Relaxed point defects in Zr2WP2O12 (Pbcn)

Each is one defect in a periodic cell, named by the atoms that it adds and removes. Nearby atoms may have rearranged, and its site needn't be the most stable one. Unless it was free, the lattice is the bulk crystal's, which may come from another functional.

One interstitial W atom (O48P8W5Zr8, charge +6), loosely relaxed in r2SCAN:
69
Lattice="0 9.2302 0 0 0 9.407 12.385 0 0" pbc="T T T"
O 9.71 1.696 0.034
O 9.035 6.35 0.047
Zr 1.457 1.888 0.101
Zr 4.756 6.741 0.214
O 3.484 2.954 0.566
O 6.615 6.134 0.635
O 12.068 1.538 0.786
O 8.144 4.141 0.788
O 10.649 8.71 0.753
P 10.623 0.969 1.024
O 11.781 5.616 0.95
P 8.046 5.66 0.969
O 7.163 1.048 1.111
O 5.004 8.458 1.512
O 4.196 5.024 2.143
O 2.276 1.489 2.155
W 6.022 0.452 2.279
O 1.723 3.975 2.305
W 0.075 4.982 2.434
O 8.331 6.044 2.428
O 10.226 1.3 2.458
W 3.428 3.189 2.569
O 4.92 2.024 2.764
O 11.249 3.995 3.233
O 0.492 6.361 3.423
O 6.961 8.787 3.457
P 1.714 1.157 3.636
P 4.423 5.613 3.636
O 0.324 1.615 3.81
O 5.8 6.088 3.847
O 3.302 6.486 4.076
O 2.075 9.014 4.079
O 4.097 4.13 4.228
Zr 7.899 6.759 4.242
Zr 10.62 2.121 4.277
O 2.754 2.232 4.276
O 9.723 7.41 4.777
O 8.769 2.789 4.857
Zr 1.542 7.217 5.096
O 10.457 0.477 5.381
O 7.959 5.094 5.362
O 12.096 7.845 5.525
O 6.384 3.161 5.601
Zr 4.562 2.512 5.657
P 10.62 8.226 5.722
O 5.036 0.588 5.78
P 7.888 3.634 5.764
O 11.578 3.159 5.886
O 1.181 5.26 5.934
O 7.2 7.844 5.951
W 0.069 4.279 6.93
O 2.307 7.722 6.902
W 6.194 8.911 6.893
O 8.232 3.443 7.239
O 10.247 7.975 7.183
O 3.927 2.822 7.517
O 7.188 0.86 7.722
O 11.278 5.341 7.674
O 5.295 7.902 8.07
O 0.998 3.342 8.217
P 1.869 7.977 8.35
O 2.003 0.299 8.568
O 0.442 7.573 8.59
O 4.325 4.964 8.701
P 4.487 3.476 8.81
Zr 10.831 7.093 8.906
Zr 7.937 2.523 9.017
O 5.844 2.965 9.128
O 2.82 7.309 9.338

One interstitial W atom (O48P8W5Zr8, charge +5, atomic moments summing to 1 μB), loosely relaxed in r2SCAN:
69
Lattice="0 9.2302 0 0 0 9.407 12.385 0 0" pbc="T T T"
O 9.688 1.705 0.048
O 8.993 6.386 0.039
Zr 1.436 2 0.192
Zr 4.693 6.716 0.284
O 3.538 2.889 0.492
O 6.576 6.126 0.671
O 12.042 1.551 0.81
O 8.135 4.156 0.761
O 10.623 8.72 0.753
O 11.757 5.686 0.943
P 10.603 0.978 1.032
P 8.021 5.67 0.965
O 7.069 1.123 1.145
O 4.964 8.448 1.577
O 1.598 3.838 1.922
O 4.071 5.102 2.148
O 2.347 1.472 2.188
W 6.001 0.437 2.342
W 0.114 4.933 2.348
O 8.336 6.035 2.424
O 10.192 1.285 2.467
W 3.451 3.187 2.558
O 4.94 1.898 3.026
O 11.292 3.947 3.165
O 0.684 6.202 3.419
O 6.994 8.762 3.481
P 1.748 1.165 3.664
P 4.417 5.612 3.654
O 0.33 1.568 3.768
O 5.809 6.087 3.771
O 2.102 9.016 4.104
O 4.163 4.129 4.217
O 3.362 6.504 4.206
Zr 7.875 6.757 4.234
Zr 10.66 2.128 4.255
O 2.714 2.257 4.333
O 8.826 2.818 4.827
O 9.689 7.439 4.766
Zr 1.564 7.226 5.117
O 10.497 0.484 5.375
O 7.941 5.083 5.359
O 12.079 7.797 5.457
Zr 4.605 2.442 5.556
O 6.433 3.091 5.561
P 7.908 3.615 5.743
P 10.622 8.227 5.699
O 11.631 3.201 5.841
O 5.048 0.523 5.868
O 1.234 5.312 6.025
O 7.165 7.756 5.992
W 0.072 4.314 6.938
O 2.268 7.86 6.913
W 6.214 8.854 6.962
O 8.257 3.405 7.214
O 10.264 7.976 7.163
O 3.935 2.883 7.398
O 11.259 5.361 7.668
O 7.248 0.79 7.767
O 0.961 3.375 8.233
O 5.302 7.878 8.153
P 1.842 8.08 8.373
O 0.417 7.647 8.598
O 1.969 0.384 8.656
P 4.472 3.474 8.727
O 4.283 4.97 8.712
Zr 10.818 7.107 8.913
Zr 7.909 2.519 9.007
O 5.863 3.007 8.981
O 2.797 7.358 9.327

O in place of one Zr atom (O49P8W4Zr7, charge +2, atomic moments summing to 1.8 μB), loosely relaxed in r2SCAN:
68
Lattice="0 9.2302 0 0 0 9.407 12.385 0 0" pbc="T T T"
O 2.586 7.792 0.029
O 3.717 2.151 0.248
O 0.061 0.68 0.526
O 10.334 8.642 0.506
Zr 4.465 6.741 0.569
O 8.091 4.149 0.695
P 10.644 0.845 0.786
O 6.312 5.944 0.757
P 7.801 5.634 0.966
O 11.155 6.044 1.158
O 7.278 1.342 1.259
O 2.901 2.449 1.342
O 0.994 4.272 1.429
O 5.164 8.511 1.539
O 2.674 1.221 1.969
O 10.634 1.266 2.214
W 12.221 5.175 2.307
W 6.28 0.393 2.397
O 3.974 6.002 2.396
O 8.195 5.982 2.401
O 11.184 4.01 3.21
O 0.787 6.269 3.422
O 7.38 8.643 3.361
O 5.358 1.497 3.46
O 0.526 1.732 3.505
P 1.902 1.187 3.626
O 2.021 8.941 3.84
P 4.41 5.799 3.866
O 5.827 6.315 4.029
Zr 10.877 2.178 4.152
O 4.365 4.313 4.258
Zr 7.824 6.703 4.29
O 2.818 2.014 4.48
O 9.676 7.411 4.716
O 9.006 2.785 4.751
O 3.46 6.575 4.772
Zr 1.535 7.211 5.069
O 10.494 0.483 5.216
Zr 4.688 2.543 5.207
O 8.106 5.013 5.393
O 12.036 7.823 5.417
O 6.62 3.009 5.5
P 10.59 8.246 5.62
P 8.055 3.518 5.691
O 11.775 3.078 5.754
O 7.113 7.801 6.031
O 5.049 0.621 6.168
O 1.132 5.478 6.162
W 0.027 4.278 6.948
O 1.917 8.244 7.022
O 10.204 8.007 7.084
W 6.145 8.812 7.118
O 4.003 3.107 7.193
O 8.406 3.254 7.168
O 11.019 5.15 7.736
O 7.237 0.675 8.009
O 0.929 3.406 8.107
O 5.216 7.751 8.233
P 1.49 8.028 8.438
P 4.45 3.487 8.58
O 0.491 0.369 8.697
O 0.257 7.212 8.651
O 5.874 3.099 8.847
Zr 10.506 6.857 8.773
Zr 7.934 2.475 8.979
O 3.974 4.817 9.085
O 9.955 1.816 9.264
O 8.601 6.449 9.347

O in place of one Zr atom (O49P8W4Zr7, charge -2), loosely relaxed in r2SCAN:
68
Lattice="0 9.2302 0 0 0 9.407 12.385 0 0" pbc="T T T"
O 9.496 1.702 0.084
O 8.88 6.514 0.051
O 2.755 7.594 0.07
Zr 4.496 6.565 0.476
O 11.947 1.667 0.643
O 8.139 4.199 0.636
O 6.485 6.048 0.67
O 10.489 8.803 0.8
P 7.956 5.688 0.934
P 10.639 1.116 0.998
O 11.589 5.918 0.982
O 6.916 1.441 1.244
O 5.108 8.39 1.487
O 1.397 4.147 1.729
O 2.396 1.051 2.333
W 0.079 5.046 2.32
O 4.016 5.89 2.299
W 6.145 0.304 2.367
O 8.281 5.943 2.42
O 10.179 1.401 2.456
O 7.389 8.565 3.195
O 11.325 4.004 3.267
O 0.775 6.327 3.377
O 5.245 1.246 3.579
P 1.831 1.078 3.68
P 4.42 5.716 3.772
O 0.385 1.597 3.853
O 5.834 6.258 3.94
O 4.389 4.231 4.119
Zr 10.871 2.144 4.219
Zr 7.818 6.696 4.266
O 1.839 8.902 4.352
O 2.685 1.945 4.679
O 8.909 2.779 4.746
O 3.467 6.483 4.664
O 9.617 7.354 4.906
Zr 1.537 7.133 5.127
Zr 4.5 2.484 5.156
O 10.497 0.413 5.285
O 7.956 4.987 5.362
O 6.521 2.934 5.482
O 11.981 7.654 5.625
P 7.935 3.476 5.67
P 10.576 8.209 5.77
O 1.12 5.213 5.9
O 7.014 7.873 5.89
O 11.443 3.108 6.022
O 4.915 0.621 6.262
O 3.914 3.252 6.998
W 12.329 4.367 6.974
O 2.193 7.668 7.045
O 8.316 3.263 7.148
W 6.076 8.797 7.085
O 10.15 8.134 7.241
O 11.21 5.601 7.688
O 7.172 0.617 8.001
O 2.338 0.545 8.074
O 5.231 7.63 8.149
O 0.853 3.664 8.233
P 4.334 3.346 8.45
P 1.868 8.237 8.411
O 5.812 3.115 8.656
O 0.41 8.09 8.756
Zr 7.805 2.491 8.971
O 3.951 4.705 9.036
Zr 10.817 7.242 8.998
O 2.36 1.603 9.115
O 3.783 2.028 9.255

O in place of one Zr atom (O49P8W4Zr7, charge -4), loosely relaxed in r2SCAN:
68
Lattice="0 9.2302 0 0 0 9.407 12.385 0 0" pbc="T T T"
O 2.694 7.364 0.048
O 9.497 1.725 0.065
O 8.878 6.548 0.075
O 4.352 2.167 0.206
Zr 4.485 6.612 0.459
O 11.933 1.681 0.67
O 8.193 4.24 0.692
O 6.523 6.12 0.755
O 10.477 8.801 0.754
P 10.618 1.114 0.968
P 7.971 5.728 0.973
O 11.453 5.78 0.972
O 6.955 1.463 1.179
O 5.085 8.458 1.519
O 1.364 4.256 1.905
W 6.151 0.379 2.338
O 4.058 5.812 2.278
O 2.316 0.783 2.429
O 10.154 1.363 2.444
W 12.352 5.107 2.394
O 8.317 5.977 2.464
O 7.362 8.614 3.212
O 0.555 6.523 3.333
O 11.292 4.007 3.375
O 5.267 1.355 3.526
P 1.822 1.005 3.785
P 4.401 5.715 3.759
O 0.366 1.534 3.921
O 5.758 6.381 3.985
Zr 10.846 2.103 4.205
O 4.487 4.253 4.178
Zr 7.769 6.731 4.268
O 2.691 2.008 4.624
O 8.907 2.819 4.648
O 3.342 6.421 4.579
O 1.857 8.934 4.645
O 9.599 7.304 4.91
Zr 4.513 2.498 5.219
Zr 1.463 7.077 5.177
O 10.371 0.386 5.265
O 7.875 4.982 5.304
O 6.573 2.849 5.502
P 7.953 3.474 5.628
O 0.857 5.075 5.607
O 11.931 7.697 5.675
P 10.509 8.199 5.788
O 7.064 7.858 5.952
O 4.909 0.547 6.133
O 11.353 2.944 6.094
W 12.214 4.323 6.884
O 4.091 3.154 7.049
O 8.454 3.302 7.071
O 2.043 7.098 7.098
W 6.089 8.846 7.068
O 10.061 8.129 7.247
O 11.085 5.544 7.603
O 7.163 0.737 7.918
O 2.187 0.191 8.043
O 0.859 3.763 8.129
O 5.263 7.741 8.19
P 1.828 8.037 8.334
O 6.01 3.353 8.495
P 4.406 3.383 8.566
O 0.35 7.771 8.748
Zr 7.802 2.612 8.905
O 4.25 4.913 8.878
Zr 10.83 7.202 8.973
O 2.999 2.856 9.248

O in place of one Zr atom (O49P8W4Zr7, charge +1, atomic moments summing to 0.9 μB), loosely relaxed in r2SCAN:
68
Lattice="0 9.2302 0 0 0 9.407 12.385 0 0" pbc="T T T"
O 2.559 7.774 0.022
O 3.837 2.191 0.339
Zr 4.392 6.755 0.546
O 10.349 8.649 0.463
O 0.072 0.816 0.584
P 10.811 0.819 0.748
O 8.066 4.14 0.667
O 6.286 5.955 0.726
P 7.766 5.63 0.934
O 7.279 1.335 1.25
O 2.777 2.38 1.232
O 11.13 6.004 1.185
O 1.044 4.329 1.482
O 5.147 8.514 1.531
O 2.708 1.214 1.969
O 10.675 1.236 2.199
W 12.236 5.195 2.344
W 6.272 0.388 2.386
O 3.96 6.001 2.391
O 8.153 5.951 2.385
O 11.218 4.014 3.262
O 0.758 6.329 3.441
O 7.363 8.631 3.352
O 5.377 1.504 3.462
O 0.555 1.745 3.505
P 1.916 1.179 3.607
O 2.041 8.941 3.831
P 4.386 5.804 3.863
O 5.807 6.314 4.03
Zr 10.886 2.162 4.114
O 4.345 4.318 4.265
Zr 7.806 6.686 4.264
O 2.849 2.006 4.444
O 9.001 2.783 4.728
O 9.652 7.398 4.703
O 3.44 6.584 4.769
Zr 1.524 7.228 5.145
O 10.449 0.478 5.197
Zr 4.685 2.549 5.218
O 8.103 5.007 5.388
O 12.005 7.829 5.391
O 6.619 3.009 5.499
P 10.561 8.245 5.608
P 8.063 3.51 5.682
O 11.752 3.027 5.783
O 7.106 7.788 6.022
O 1.084 5.461 6.13
O 5.079 0.634 6.171
W 12.362 4.275 6.952
O 10.178 8 7.068
O 1.847 8.215 7.055
W 6.167 8.809 7.119
O 3.989 3.086 7.215
O 8.425 3.238 7.155
O 10.962 5.155 7.703
O 7.284 0.655 8.007
O 0.874 3.466 8.152
O 5.22 7.762 8.231
P 1.383 8.13 8.503
P 4.466 3.464 8.596
O 0.732 0.425 8.687
O 0.232 7.177 8.702
O 5.884 3.065 8.834
Zr 10.53 6.889 8.798
Zr 8.032 2.44 8.988
O 3.985 4.795 9.086
O 10.009 1.8 9.279
O 8.599 6.441 9.35

O in place of one Zr atom (O49P8W4Zr7, charge -1, atomic moments summing to 0.8 μB), loosely relaxed in r2SCAN:
68
Lattice="0 9.2302 0 0 0 9.407 12.385 0 0" pbc="T T T"
O 9.679 1.806 0.062
O 8.934 6.521 0.104
O 2.782 7.608 0.081
Zr 4.542 6.571 0.445
O 8.153 4.2 0.616
O 6.524 6.069 0.655
O 12.057 1.636 0.779
O 10.507 8.828 0.812
P 7.981 5.686 0.949
P 10.66 1.112 1.043
O 11.65 5.908 0.968
O 7.072 1.389 1.214
O 5.161 8.417 1.475
O 1.421 4.129 1.793
O 1.824 0.978 2.196
W 6.241 0.296 2.346
W 0.072 5.015 2.332
O 4.066 5.909 2.277
O 8.279 5.903 2.444
O 10.203 1.395 2.48
O 11.308 3.946 3.236
O 7.449 8.55 3.209
O 0.704 6.278 3.449
O 5.321 1.294 3.503
P 1.669 1.028 3.703
P 4.43 5.721 3.76
O 5.83 6.277 3.98
O 0.298 1.562 4.073
O 4.395 4.229 4.093
Zr 10.75 2.172 4.291
Zr 7.833 6.689 4.283
O 1.878 8.858 4.294
O 2.728 1.915 4.4
O 3.431 6.455 4.633
O 8.811 2.775 4.714
O 9.651 7.318 4.935
Zr 4.515 2.476 5.097
Zr 1.53 7.088 5.165
O 10.406 0.419 5.302
O 7.95 4.998 5.4
O 6.469 2.976 5.52
O 12.007 7.739 5.639
P 7.891 3.494 5.684
P 10.57 8.219 5.791
O 7.056 7.873 5.902
O 11.333 3.162 6.035
O 1.111 5.203 6.003
O 4.948 0.622 6.196
O 3.931 3.202 6.967
W 12.247 4.38 7.014
O 8.327 3.246 7.138
O 2.211 7.655 7.054
W 6.109 8.822 7.063
O 10.169 8.15 7.269
O 11.137 5.634 7.674
O 2.398 0.535 8.041
O 7.222 0.643 7.966
O 5.253 7.679 8.142
O 0.648 3.624 8.324
P 4.374 3.341 8.412
P 1.896 8.24 8.419
O 5.844 3.064 8.644
O 0.434 8.115 8.765
O 2.349 1.676 8.995
Zr 7.856 2.493 8.962
O 4.024 4.723 8.966
Zr 10.839 7.242 9.009
O 3.754 2.08 9.267

O in place of one Zr atom (O49P8W4Zr7, charge -3, atomic moments summing to 0.8 μB), loosely relaxed in r2SCAN:
68
Lattice="0 9.2302 0 0 0 9.407 12.385 0 0" pbc="T T T"
O 2.725 7.454 0.035
O 9.595 1.728 0.065
O 3.941 2.479 0.056
O 8.854 6.597 0.092
Zr 4.485 6.702 0.488
O 8.21 4.249 0.623
O 6.494 6.076 0.716
O 11.991 1.689 0.825
O 10.538 8.8 0.76
P 7.958 5.729 0.949
P 10.674 1.094 1.032
O 11.479 5.791 0.951
O 6.995 1.486 1.198
O 5.134 8.495 1.505
O 1.423 4.225 1.78
W 0.018 5.041 2.319
O 4.052 5.876 2.279
W 6.228 0.372 2.355
O 2.392 0.886 2.414
O 10.104 1.317 2.465
O 8.281 5.932 2.451
O 7.432 8.585 3.186
O 11.338 3.94 3.293
O 0.619 6.38 3.352
O 5.33 1.321 3.558
P 1.84 0.982 3.762
P 4.417 5.692 3.755
O 0.391 1.516 3.917
O 5.785 6.33 3.993
O 4.488 4.2 4.079
Zr 10.866 2.085 4.198
Zr 7.803 6.692 4.272
O 1.862 8.856 4.52
O 3.374 6.349 4.628
O 2.711 1.928 4.683
O 8.886 2.764 4.66
O 9.612 7.294 4.921
O 10.424 0.369 5.247
Zr 4.522 2.484 5.167
Zr 1.485 7.034 5.184
O 7.926 4.964 5.326
O 6.552 2.886 5.534
P 7.962 3.453 5.639
O 11.953 7.661 5.673
O 0.897 5.091 5.803
P 10.538 8.187 5.786
O 7.058 7.892 5.904
O 11.296 2.976 6.054
O 4.935 0.617 6.221
W 12.096 4.336 6.934
O 4.032 3.28 7.014
O 8.443 3.267 7.092
O 2.152 7.274 7.06
W 6.134 8.86 7.074
O 10.087 8.158 7.246
O 10.927 5.562 7.566
O 7.23 0.722 7.944
O 2.106 0.315 8.127
O 5.309 7.751 8.193
O 0.563 3.732 8.283
P 1.83 8.122 8.326
P 4.528 3.562 8.416
O 6.001 3.306 8.563
O 0.369 7.736 8.692
Zr 7.924 2.557 8.934
O 4.133 4.955 8.851
Zr 10.831 7.202 8.962
O 2.548 2.479 9.376

O in place of one P atom (O49P7W4Zr8, charge +1), loosely relaxed in r2SCAN:
68
Lattice="0 9.2302 0 0 0 9.407 12.385 0 0" pbc="T T T"
O 8.926 6.443 0.062
O 9.637 1.84 0.173
Zr 4.562 6.645 0.405
Zr 1.604 2.119 0.504
O 8.037 4.195 0.654
O 6.537 6.193 0.738
O 10.562 8.822 0.683
O 12.042 1.627 0.826
P 10.63 1.074 1.044
P 7.954 5.689 0.973
O 6.971 1.37 1.193
O 11.519 5.946 1.182
O 1.26 3.993 1.531
O 4.959 8.511 1.488
O 4.01 5.856 2.217
W 6.089 0.343 2.344
O 2.443 1.468 2.41
W 0.049 4.988 2.367
O 8.337 5.919 2.443
O 10.29 1.258 2.536
O 11.339 3.862 3.221
O 7.261 8.557 3.207
O 5.185 1.395 3.482
O 0.855 6.085 3.51
O 0.449 0.995 3.684
O 1.829 1.063 3.733
P 4.377 5.716 3.694
O 5.815 6.151 3.919
O 2.465 8.855 3.972
O 4.185 4.257 4.133
Zr 7.781 6.716 4.238
Zr 10.702 2.145 4.315
O 3.439 6.599 4.544
O 9.65 7.441 4.746
O 2.322 1.956 4.762
O 8.887 2.805 4.759
Zr 4.543 2.522 5.122
Zr 1.611 7.239 5.172
O 10.511 0.467 5.406
O 6.49 3.062 5.418
O 8.032 5.044 5.383
O 12.052 7.762 5.388
P 7.909 3.559 5.692
P 10.608 8.189 5.669
O 11.69 3.186 5.859
O 7.036 7.84 5.89
O 5.013 0.699 6.177
O 1.241 5.374 6.229
O 3.947 3.212 6.948
W 0.097 4.277 7.043
O 2.134 8.053 6.956
W 6.166 8.873 7.04
O 8.302 3.28 7.141
O 10.258 7.905 7.131
O 7.344 0.657 7.901
O 11.268 5.275 7.853
O 0.949 3.281 8.248
O 5.28 7.838 8.182
P 4.393 3.467 8.403
P 1.758 8.164 8.444
O 5.824 2.99 8.581
O 0.342 7.641 8.627
O 4.292 4.962 8.703
O 1.85 0.397 8.878
Zr 7.785 2.5 8.974
Zr 10.771 7.137 8.957
O 2.712 7.333 9.295
O 3.478 2.702 9.368

O in place of one P atom (O49P7W4Zr8, charge +3), loosely relaxed in r2SCAN:
68
Lattice="0 9.2302 0 0 0 9.407 12.385 0 0" pbc="T T T"
O 2.673 7.288 0.044
O 9.655 1.848 0.062
O 8.935 6.419 0.06
Zr 1.551 2.132 0.196
Zr 4.584 6.683 0.449
O 10.502 8.803 0.625
O 12.043 1.558 0.685
O 8.036 4.186 0.698
O 6.557 6.194 0.739
P 10.618 1.059 0.932
P 7.97 5.687 0.995
O 11.523 5.903 1.138
O 7.025 1.385 1.238
O 1.246 3.913 1.398
O 4.982 8.548 1.516
O 4.092 5.868 2.25
W 0.083 4.955 2.289
W 6.105 0.382 2.382
O 10.293 1.286 2.422
O 8.341 5.952 2.459
O 1.793 1.828 2.642
O 0.903 1.052 3.004
O 11.425 3.794 3.174
O 7.245 8.599 3.291
O 0.938 6.043 3.413
O 5.153 1.452 3.473
P 4.433 5.68 3.724
O 5.874 6.075 3.993
O 4.17 4.216 4.111
Zr 10.474 2.181 4.207
Zr 7.816 6.762 4.274
O 3.497 6.561 4.574
O 8.709 2.796 4.721
O 9.702 7.483 4.715
O 2.477 9.108 4.669
O 1.704 0.915 5.025
O 2.315 2.056 4.974
Zr 4.653 2.571 5.175
Zr 1.653 7.04 5.215
O 10.656 0.498 5.266
O 12.135 7.757 5.313
O 8.162 5.106 5.435
O 6.46 3.255 5.542
P 10.7 8.222 5.598
O 11.459 3.194 5.77
P 7.922 3.648 5.755
O 7.057 7.823 5.952
O 1.134 5.232 6.09
O 5.037 0.716 6.168
W 12.324 4.223 6.935
O 3.948 3.268 6.969
O 2.158 7.776 7.041
O 10.362 7.991 7.074
W 6.156 8.874 7.063
O 8.358 3.299 7.164
O 11.194 5.264 7.786
O 7.318 0.666 7.935
O 0.856 3.149 8.033
O 5.229 7.875 8.206
P 4.398 3.512 8.417
P 1.764 8.047 8.5
O 5.822 3.021 8.611
O 4.316 5 8.735
O 0.328 7.606 8.694
O 1.9 0.323 8.801
Zr 10.737 7.141 8.899
Zr 7.78 2.5 8.984
O 3.458 2.733 9.353

O in place of one P atom (O49P7W4Zr8, charge -1), loosely relaxed in r2SCAN:
68
Lattice="0 9.2302 0 0 0 9.407 12.385 0 0" pbc="T T T"
O 9.68 1.85 0.099
O 8.891 6.506 0.08
Zr 4.555 6.664 0.425
O 8.098 4.21 0.613
Zr 1.813 2.03 0.658
O 10.551 8.836 0.665
O 12.084 1.607 0.821
O 6.534 6.159 0.789
P 10.683 1.099 1.001
P 7.967 5.691 0.976
O 7.01 1.392 1.16
O 11.472 5.953 1.187
O 1.263 4.047 1.514
O 5.034 8.495 1.488
O 2.68 1.483 2.124
O 3.991 5.865 2.211
W 6.172 0.327 2.32
W 0.052 5 2.35
O 10.264 1.298 2.475
O 8.365 5.873 2.453
O 7.367 8.513 3.129
O 11.346 3.893 3.242
O 5.316 1.294 3.538
O 0.87 6.133 3.452
P 4.385 5.667 3.676
O 5.818 6.14 3.885
O 0.456 1.478 3.96
O 4.26 4.174 4.002
Zr 7.78 6.677 4.234
Zr 10.757 2.104 4.278
O 2.112 8.991 4.351
O 3.457 6.472 4.582
O 8.873 2.755 4.695
O 9.635 7.35 4.8
O 1.363 1.091 4.913
O 2.321 2.073 5.068
Zr 4.445 2.461 5.056
Zr 1.622 7.186 5.173
O 10.46 0.407 5.349
O 7.966 4.975 5.328
O 6.478 2.95 5.38
O 12.024 7.709 5.463
P 7.883 3.472 5.624
P 10.588 8.156 5.696
O 6.985 7.87 5.835
O 11.507 3.137 5.932
O 1.117 5.315 6.147
O 4.922 0.688 6.221
O 4.127 3.398 6.809
W 12.354 4.28 7.043
O 2.185 7.843 7.011
W 6.13 8.889 7.022
O 8.327 3.239 7.074
O 10.203 7.952 7.163
O 7.318 0.676 7.863
O 11.146 5.325 7.863
O 0.854 3.364 8.22
O 5.309 7.845 8.196
P 4.477 3.571 8.298
O 5.916 3.106 8.524
P 1.777 8.134 8.463
O 4.381 5.068 8.624
O 0.35 7.618 8.661
O 1.885 0.372 8.75
Zr 7.835 2.52 8.925
Zr 10.782 7.142 8.967
O 3.543 2.793 9.165
O 2.701 7.327 9.39

O in place of one P atom (O49P7W4Zr8, charge -3), loosely relaxed in r2SCAN:
68
Lattice="0 9.2302 0 0 0 9.407 12.385 0 0" pbc="T T T"
O 8.919 6.55 0.122
O 9.674 1.929 0.209
Zr 4.532 6.74 0.475
Zr 1.768 2.052 0.607
O 8.02 4.288 0.606
O 10.53 8.882 0.601
O 6.552 6.3 0.855
O 12.062 1.59 0.981
P 7.964 5.768 1.007
P 10.648 1.099 1.09
O 7.01 1.487 1.26
O 1.093 4.059 1.312
O 11.526 6.222 1.371
O 5.012 8.59 1.458
O 2.772 1.641 2.021
W 12.29 4.9 2.314
O 3.984 5.951 2.26
W 6.179 0.345 2.354
O 10.171 1.157 2.547
O 8.386 5.877 2.483
O 11.031 3.774 2.898
O 7.377 8.479 3.076
O 1.862 8.101 3.575
O 5.343 1.193 3.661
O 0.719 5.529 3.738
P 4.44 5.598 3.69
O 4.559 4.073 3.767
O 5.832 6.215 3.894
O 0.419 1.891 4.172
Zr 10.844 2.113 4.273
Zr 7.782 6.68 4.264
O 1.556 1.193 4.641
O 8.909 2.721 4.754
O 3.501 6.093 4.753
O 9.574 7.426 4.826
O 2.553 2.139 5.009
Zr 1.618 7.082 5.009
Zr 4.465 2.529 5.085
O 7.995 4.97 5.349
O 10.566 0.409 5.405
O 6.554 2.909 5.465
O 11.964 7.548 5.494
P 7.942 3.458 5.669
P 10.605 8.143 5.727
O 11.294 3.508 5.792
O 6.973 7.943 5.828
O 4.945 0.775 6.362
O 1.191 5.225 6.477
O 4.265 3.633 6.768
O 2.213 8.025 6.851
O 8.368 3.284 7.147
W 12.269 4.247 7.113
W 6.173 8.945 7.071
O 10.173 7.938 7.189
O 7.39 0.695 7.933
O 0.589 2.992 8.097
O 11.171 5.283 8.125
O 5.377 7.871 8.227
P 4.493 3.641 8.278
P 1.807 8.174 8.304
O 0.384 7.635 8.537
O 5.863 3.02 8.586
O 4.518 5.104 8.735
O 1.884 0.38 8.752
Zr 7.833 2.558 8.979
O 3.392 2.913 8.978
Zr 10.844 7.166 8.986
O 2.749 7.329 9.203

O in place of one P atom (O49P7W4Zr8, charge -5), loosely relaxed in r2SCAN:
68
Lattice="0 9.2302 0 0 0 9.407 12.385 0 0" pbc="T T T"
O 9.669 1.751 0.086
O 8.966 6.568 0.137
Zr 4.569 6.869 0.397
Zr 1.722 2.154 0.56
O 10.707 8.778 0.644
O 8.171 4.301 0.68
O 12.041 1.661 0.843
O 6.583 6.261 0.783
P 10.682 1.036 1.035
P 8.005 5.789 1.012
O 7.108 1.625 1.338
O 11.44 5.812 1.279
O 5.196 8.685 1.346
O 1.345 4.06 1.703
O 2.626 1.39 1.902
O 4.023 6.142 2.191
W 6.247 0.458 2.371
O 10.168 1.163 2.461
O 8.347 5.966 2.504
W 0.132 5.044 2.577
O 1.172 6.57 2.831
O 11.464 3.586 3.055
O 7.44 8.602 3.132
O 5.229 1.272 3.56
P 4.347 5.879 3.675
O 4.421 4.382 3.899
O 5.743 6.476 3.925
O 0.183 0.749 4.072
O 1.152 8.985 4.109
Zr 11.056 1.939 4.272
Zr 7.744 6.724 4.296
O 0.08 5.343 4.549
O 3.346 6.589 4.556
O 9.194 2.934 4.778
Zr 1.28 7.093 4.883
O 9.514 7.342 4.992
Zr 4.322 2.642 5.085
O 2.546 2.519 5.24
O 7.853 4.973 5.3
O 6.762 2.706 5.351
O 10.183 0.43 5.552
P 8.041 3.445 5.609
O 11.841 7.739 5.681
O 11.812 3.056 5.831
O 7.009 8.107 5.779
P 10.429 8.205 5.907
O 4.877 0.827 6.347
O 1.53 5.567 6.499
O 2.086 8.109 6.739
O 4.533 3.734 6.839
W 0.17 4.427 6.794
W 6.166 9.062 7.019
O 8.4 3.365 7.136
O 10.054 7.957 7.372
O 11.257 5.408 7.62
O 7.32 0.814 7.965
O 0.81 3.521 8.144
O 5.449 7.869 8.112
P 1.778 8.3 8.197
P 4.565 3.695 8.347
O 1.702 0.528 8.589
O 0.454 7.596 8.594
O 5.947 3.182 8.784
O 4.419 5.148 8.83
Zr 7.913 2.619 8.967
O 3.488 2.866 8.986
Zr 10.958 7.007 9.025
O 2.859 7.613 9.096
